Relaxed structures from a DFT study of TaNCl2 adsorbed on N-terminated ε-TaN(10-11)

They can include metastable forms and reference structures, such as a clean host or a free molecule. Learned potentials proposed many of the starting structures, and made any amorphous part.

A slab (Cl2N49Ta49), relaxed in rev-vdW-DF2 with the first 56 atoms held:
100
Lattice="10.7408 0 0 0 10.4199 0 0 0 25" pbc="T T F"
N 3.712 1.023 6
N 9.083 3.628 6
N 3.712 6.233 6
N 9.083 8.838 6
Ta 5.541 0 6.553
Ta 0.17 2.605 6.553
Ta 5.541 5.21 6.553
Ta 0.17 7.815 6.553
Ta 2.224 0 6.961
N 7.594 0.559 6.961
Ta 7.594 2.605 6.961
N 2.224 3.164 6.961
Ta 2.224 5.21 6.961
N 7.594 5.769 6.961
Ta 7.594 7.815 6.961
N 2.224 8.374 6.961
Ta 9.648 0 7.369
Ta 4.277 2.605 7.369
Ta 9.648 5.21 7.369
Ta 4.277 7.815 7.369
N 0.735 1.023 7.922
N 6.106 3.628 7.922
N 0.735 6.233 7.922
N 6.106 8.838 7.922
N 5.292 1.023 8.447
N 10.662 3.628 8.447
N 5.292 6.233 8.447
N 10.662 8.838 8.447
Ta 7.12 0 9
Ta 1.75 2.605 9
Ta 7.12 5.21 9
Ta 1.75 7.815 9
Ta 3.803 0 9.408
N 9.174 0.559 9.408
Ta 9.174 2.605 9.408
N 3.803 3.164 9.408
Ta 3.803 5.21 9.408
N 9.174 5.769 9.408
Ta 9.174 7.815 9.408
N 3.803 8.374 9.408
Ta 0.486 0 9.816
Ta 5.857 2.605 9.816
Ta 0.486 5.21 9.816
Ta 5.857 7.815 9.816
N 2.315 1.023 10.369
N 7.685 3.628 10.369
N 2.315 6.233 10.369
N 7.685 8.838 10.369
N 6.872 1.023 10.894
N 1.501 3.628 10.894
N 6.872 6.233 10.894
N 1.501 8.838 10.894
Ta 8.7 0 11.447
Ta 3.33 2.605 11.447
Ta 8.7 5.21 11.447
Ta 3.33 7.815 11.447
N 0.019 0.557 11.85
N 5.378 3.157 11.849
N 0.01 5.771 11.842
Ta 5.398 10.396 11.849
Ta 0.025 2.597 11.857
Ta 5.383 5.201 11.86
Ta 0.018 7.811 11.863
N 5.391 8.355 11.865
Ta 2.081 0 12.26
Ta 7.427 2.598 12.263
Ta 2.069 5.194 12.282
Ta 7.455 7.829 12.282
N 3.918 1.013 12.787
N 9.255 3.612 12.784
N 3.888 6.222 12.826
N 9.272 8.851 12.809
N 8.421 1.01 13.335
N 3.049 8.81 13.332
N 3.068 3.604 13.353
N 8.393 6.208 13.36
Ta 10.358 0.032 13.918
Ta 4.977 2.6 13.928
Ta 10.267 5.205 13.867
Ta 5.003 7.813 13.938
Ta 6.833 5.168 14.248
Ta 6.871 0.001 14.271
N 1.662 0.588 14.311
Ta 1.544 2.588 14.277
N 6.997 3.153 14.337
N 1.574 5.78 14.327
Ta 1.504 7.833 14.26
N 7.026 8.419 14.331
Ta 3.733 0.028 14.597
Ta 9.079 2.618 14.592
Ta 3.683 5.2 14.712
Ta 9.136 7.812 14.673
N 5.397 6.175 15.136
N 0.053 8.869 15.115
N 5.375 0.965 15.163
N 0.024 3.587 15.248
N 10.044 6.283 15.721
Ta 0.752 5.119 16.312
Cl 3.025 5.735 17.105
Cl 0.125 4.452 18.447

A slab (Cl2N49Ta49), relaxed in rev-vdW-DF2 with the first 56 atoms held:
100
Lattice="10.7408 0 0 0 10.4199 0 0 0 25" pbc="T T F"
N 3.712 1.023 6
N 9.083 3.628 6
N 3.712 6.233 6
N 9.083 8.838 6
Ta 5.541 0 6.553
Ta 0.17 2.605 6.553
Ta 5.541 5.21 6.553
Ta 0.17 7.815 6.553
Ta 2.224 0 6.961
N 7.594 0.559 6.961
Ta 7.594 2.605 6.961
N 2.224 3.164 6.961
Ta 2.224 5.21 6.961
N 7.594 5.769 6.961
Ta 7.594 7.815 6.961
N 2.224 8.374 6.961
Ta 9.648 0 7.369
Ta 4.277 2.605 7.369
Ta 9.648 5.21 7.369
Ta 4.277 7.815 7.369
N 0.735 1.023 7.922
N 6.106 3.628 7.922
N 0.735 6.233 7.922
N 6.106 8.838 7.922
N 5.292 1.023 8.447
N 10.662 3.628 8.447
N 5.292 6.233 8.447
N 10.662 8.838 8.447
Ta 7.12 0 9
Ta 1.75 2.605 9
Ta 7.12 5.21 9
Ta 1.75 7.815 9
Ta 3.803 0 9.408
N 9.174 0.559 9.408
Ta 9.174 2.605 9.408
N 3.803 3.164 9.408
Ta 3.803 5.21 9.408
N 9.174 5.769 9.408
Ta 9.174 7.815 9.408
N 3.803 8.374 9.408
Ta 0.486 0 9.816
Ta 5.857 2.605 9.816
Ta 0.486 5.21 9.816
Ta 5.857 7.815 9.816
N 2.315 1.023 10.369
N 7.685 3.628 10.369
N 2.315 6.233 10.369
N 7.685 8.838 10.369
N 6.872 1.023 10.894
N 1.501 3.628 10.894
N 6.872 6.233 10.894
N 1.501 8.838 10.894
Ta 8.7 0 11.447
Ta 3.33 2.605 11.447
Ta 8.7 5.21 11.447
Ta 3.33 7.815 11.447
Ta 0.023 2.586 11.842
N 0.012 5.766 11.844
N 5.39 8.378 11.827
Ta 5.378 0.001 11.86
N 0.018 0.547 11.864
N 5.385 3.164 11.864
Ta 5.401 5.199 11.863
Ta 0.019 7.811 11.866
Ta 2.073 0.007 12.271
Ta 7.436 2.606 12.271
Ta 2.061 5.21 12.266
Ta 7.442 7.808 12.271
N 3.888 1.04 12.81
N 9.277 3.613 12.781
N 3.894 6.226 12.786
N 9.262 8.839 12.803
N 8.415 1.003 13.332
N 3.047 3.618 13.343
N 8.432 6.182 13.312
N 3.053 8.814 13.348
Ta 4.933 7.851 13.849
Ta 4.971 2.634 13.943
Ta 10.358 5.191 13.903
Ta 10.35 10.404 13.948
Ta 6.84 0.056 14.266
N 1.596 0.608 14.273
Ta 1.496 2.602 14.257
N 7.021 3.182 14.344
N 1.635 5.776 14.342
Ta 1.501 7.792 14.325
Ta 6.961 5.19 14.39
N 6.983 8.438 14.369
Ta 9.104 2.623 14.591
Ta 3.714 5.261 14.582
Ta 9.111 7.739 14.665
Ta 3.713 10.393 14.678
N 5.36 1 15.156
N 0.003 3.583 15.152
N 10.707 8.766 15.175
N 5.309 6.298 15.326
N 8.028 6.414 15.937
Ta 6.548 7.554 16.204
Cl 2.728 9.144 16.525
Cl 6.314 8.405 18.345

A slab (Cl2N49Ta49), relaxed in rev-vdW-DF2 with the first 56 atoms held:
100
Lattice="10.7408 0 0 0 10.4199 0 0 0 25" pbc="T T F"
N 3.712 1.023 6
N 9.083 3.628 6
N 3.712 6.233 6
N 9.083 8.838 6
Ta 5.541 0 6.553
Ta 0.17 2.605 6.553
Ta 5.541 5.21 6.553
Ta 0.17 7.815 6.553
Ta 2.224 0 6.961
N 7.594 0.559 6.961
Ta 7.594 2.605 6.961
N 2.224 3.164 6.961
Ta 2.224 5.21 6.961
N 7.594 5.769 6.961
Ta 7.594 7.815 6.961
N 2.224 8.374 6.961
Ta 9.648 0 7.369
Ta 4.277 2.605 7.369
Ta 9.648 5.21 7.369
Ta 4.277 7.815 7.369
N 0.735 1.023 7.922
N 6.106 3.628 7.922
N 0.735 6.233 7.922
N 6.106 8.838 7.922
N 5.292 1.023 8.447
N 10.662 3.628 8.447
N 5.292 6.233 8.447
N 10.662 8.838 8.447
Ta 7.12 0 9
Ta 1.75 2.605 9
Ta 7.12 5.21 9
Ta 1.75 7.815 9
Ta 3.803 0 9.408
N 9.174 0.559 9.408
Ta 9.174 2.605 9.408
N 3.803 3.164 9.408
Ta 3.803 5.21 9.408
N 9.174 5.769 9.408
Ta 9.174 7.815 9.408
N 3.803 8.374 9.408
Ta 0.486 0 9.816
Ta 5.857 2.605 9.816
Ta 0.486 5.21 9.816
Ta 5.857 7.815 9.816
N 2.315 1.023 10.369
N 7.685 3.628 10.369
N 2.315 6.233 10.369
N 7.685 8.838 10.369
N 6.872 1.023 10.894
N 1.501 3.628 10.894
N 6.872 6.233 10.894
N 1.501 8.838 10.894
Ta 8.7 0 11.447
Ta 3.33 2.605 11.447
Ta 8.7 5.21 11.447
Ta 3.33 7.815 11.447
N 0.021 0.576 11.809
Ta 5.386 5.204 11.848
Ta 0.009 2.605 11.859
N 5.385 3.163 11.858
N 0.011 5.753 11.866
Ta 0.025 7.795 11.861
N 5.383 8.377 11.86
Ta 5.394 10.415 11.852
Ta 7.445 2.615 12.273
Ta 2.06 5.204 12.268
Ta 7.439 7.817 12.268
Ta 2.081 10.412 12.253
N 3.918 1.023 12.795
N 9.248 3.629 12.815
N 3.895 6.232 12.793
N 9.278 8.824 12.803
N 8.434 0.99 13.318
N 3.028 3.6 13.347
N 3.031 8.799 13.344
N 8.418 6.212 13.363
Ta 4.984 2.624 13.947
Ta 10.342 5.166 13.942
Ta 4.963 7.854 13.931
Ta 10.38 10.382 13.85
N 1.652 0.577 14.28
Ta 1.468 2.585 14.274
N 6.973 3.23 14.284
Ta 6.843 5.228 14.26
N 1.614 5.787 14.321
Ta 1.474 7.804 14.29
N 6.976 8.431 14.281
Ta 6.954 0.032 14.423
Ta 3.742 0.042 14.604
Ta 3.713 5.253 14.595
Ta 8.999 2.475 14.719
Ta 9.026 7.84 14.664
N 5.341 1.009 15.18
N 10.696 3.518 15.156
N 5.353 6.204 15.155
N 0.019 8.836 15.243
N 8.183 1.142 16.048
Ta 9.521 10.289 16.455
Cl 8.431 8.176 17.096
Cl 0.544 0.828 17.608

A slab (Cl2N49Ta49), relaxed in rev-vdW-DF2 with the first 56 atoms held:
100
Lattice="10.7408 0 0 0 10.4199 0 0 0 25" pbc="T T F"
N 3.712 1.023 6
N 9.083 3.628 6
N 3.712 6.233 6
N 9.083 8.838 6
Ta 5.541 0 6.553
Ta 0.17 2.605 6.553
Ta 5.541 5.21 6.553
Ta 0.17 7.815 6.553
Ta 2.224 0 6.961
N 7.594 0.559 6.961
Ta 7.594 2.605 6.961
N 2.224 3.164 6.961
Ta 2.224 5.21 6.961
N 7.594 5.769 6.961
Ta 7.594 7.815 6.961
N 2.224 8.374 6.961
Ta 9.648 0 7.369
Ta 4.277 2.605 7.369
Ta 9.648 5.21 7.369
Ta 4.277 7.815 7.369
N 0.735 1.023 7.922
N 6.106 3.628 7.922
N 0.735 6.233 7.922
N 6.106 8.838 7.922
N 5.292 1.023 8.447
N 10.662 3.628 8.447
N 5.292 6.233 8.447
N 10.662 8.838 8.447
Ta 7.12 0 9
Ta 1.75 2.605 9
Ta 7.12 5.21 9
Ta 1.75 7.815 9
Ta 3.803 0 9.408
N 9.174 0.559 9.408
Ta 9.174 2.605 9.408
N 3.803 3.164 9.408
Ta 3.803 5.21 9.408
N 9.174 5.769 9.408
Ta 9.174 7.815 9.408
N 3.803 8.374 9.408
Ta 0.486 0 9.816
Ta 5.857 2.605 9.816
Ta 0.486 5.21 9.816
Ta 5.857 7.815 9.816
N 2.315 1.023 10.369
N 7.685 3.628 10.369
N 2.315 6.233 10.369
N 7.685 8.838 10.369
N 6.872 1.023 10.894
N 1.501 3.628 10.894
N 6.872 6.233 10.894
N 1.501 8.838 10.894
Ta 8.7 0 11.447
Ta 3.33 2.605 11.447
Ta 8.7 5.21 11.447
Ta 3.33 7.815 11.447
N 0.006 0.559 11.849
Ta 0.019 2.597 11.858
N 5.387 3.152 11.863
Ta 5.394 5.194 11.851
N 0.012 5.765 11.856
Ta 0.018 7.807 11.865
N 5.381 8.37 11.853
Ta 5.384 10.411 11.852
Ta 7.442 2.611 12.274
Ta 2.072 5.208 12.259
Ta 7.443 7.813 12.264
Ta 2.053 10.417 12.272
N 3.895 1.022 12.803
N 9.269 3.627 12.799
N 3.908 6.226 12.785
N 9.279 8.844 12.825
N 3.054 3.615 13.323
N 8.406 6.206 13.343
N 3.037 8.809 13.342
N 8.393 0.994 13.359
Ta 10.313 0.026 13.91
Ta 4.982 2.62 13.939
Ta 10.338 5.207 13.926
Ta 4.958 7.825 13.926
N 1.603 0.6 14.318
Ta 1.523 2.622 14.26
N 7.004 3.203 14.333
Ta 6.872 5.215 14.276
N 1.641 5.78 14.309
Ta 1.523 7.776 14.265
N 6.956 8.401 14.256
Ta 6.84 10.391 14.258
Ta 3.713 0.04 14.604
Ta 3.73 5.249 14.595
Ta 9.058 2.62 14.668
Ta 9.041 7.802 14.656
N 0.034 3.586 15.133
N 5.362 0.965 15.164
N 5.373 6.202 15.158
N 0.094 8.796 15.308
N 9.562 0.979 15.824
Ta 9.912 9.796 16.712
Cl 8.263 8.092 17.116
Cl 0.682 10.011 18.455

A slab (Cl2N49Ta49), relaxed in rev-vdW-DF2 with the first 56 atoms held:
100
Lattice="10.7408 0 0 0 10.4199 0 0 0 25" pbc="T T F"
N 3.712 1.023 6
N 9.083 3.628 6
N 3.712 6.233 6
N 9.083 8.838 6
Ta 5.541 0 6.553
Ta 0.17 2.605 6.553
Ta 5.541 5.21 6.553
Ta 0.17 7.815 6.553
Ta 2.224 0 6.961
N 7.594 0.559 6.961
Ta 7.594 2.605 6.961
N 2.224 3.164 6.961
Ta 2.224 5.21 6.961
N 7.594 5.769 6.961
Ta 7.594 7.815 6.961
N 2.224 8.374 6.961
Ta 9.648 0 7.369
Ta 4.277 2.605 7.369
Ta 9.648 5.21 7.369
Ta 4.277 7.815 7.369
N 0.735 1.023 7.922
N 6.106 3.628 7.922
N 0.735 6.233 7.922
N 6.106 8.838 7.922
N 5.292 1.023 8.447
N 10.662 3.628 8.447
N 5.292 6.233 8.447
N 10.662 8.838 8.447
Ta 7.12 0 9
Ta 1.75 2.605 9
Ta 7.12 5.21 9
Ta 1.75 7.815 9
Ta 3.803 0 9.408
N 9.174 0.559 9.408
Ta 9.174 2.605 9.408
N 3.803 3.164 9.408
Ta 3.803 5.21 9.408
N 9.174 5.769 9.408
Ta 9.174 7.815 9.408
N 3.803 8.374 9.408
Ta 0.486 0 9.816
Ta 5.857 2.605 9.816
Ta 0.486 5.21 9.816
Ta 5.857 7.815 9.816
N 2.315 1.023 10.369
N 7.685 3.628 10.369
N 2.315 6.233 10.369
N 7.685 8.838 10.369
N 6.872 1.023 10.894
N 1.501 3.628 10.894
N 6.872 6.233 10.894
N 1.501 8.838 10.894
Ta 8.7 0 11.447
Ta 3.33 2.605 11.447
Ta 8.7 5.21 11.447
Ta 3.33 7.815 11.447
Ta 0.027 2.58 11.85
N 0.011 5.762 11.839
N 5.391 8.381 11.845
Ta 5.389 0 11.855
N 0.009 0.542 11.857
N 5.386 3.169 11.862
Ta 5.399 5.208 11.861
Ta 0.015 7.806 11.854
Ta 2.06 0.001 12.265
Ta 7.436 2.603 12.278
Ta 2.063 5.206 12.263
Ta 7.441 7.813 12.277
N 3.896 1.027 12.803
N 9.28 3.611 12.782
N 3.896 6.236 12.791
N 9.264 8.838 12.797
N 3.057 3.618 13.348
N 8.442 6.185 13.312
N 3.032 8.83 13.329
N 8.401 0.986 13.362
Ta 4.99 2.639 13.941
Ta 10.366 5.196 13.895
Ta 4.907 7.877 13.885
Ta 10.354 10.402 13.929
N 1.625 0.577 14.322
Ta 1.505 2.594 14.268
N 7.037 3.203 14.35
N 1.633 5.779 14.33
Ta 1.492 7.795 14.264
N 6.98 8.405 14.339
Ta 6.857 0.04 14.352
Ta 6.959 5.213 14.39
Ta 3.713 0.046 14.601
Ta 9.116 2.626 14.589
Ta 3.706 5.278 14.581
Ta 9.09 7.744 14.672
N 0.016 3.59 15.146
N 5.326 1.037 15.17
N 10.736 8.75 15.168
N 5.333 6.28 15.289
N 8.018 6.413 15.931
Ta 6.528 7.529 16.284
Cl 7.401 9.821 16.885
Cl 5.767 7.244 18.466
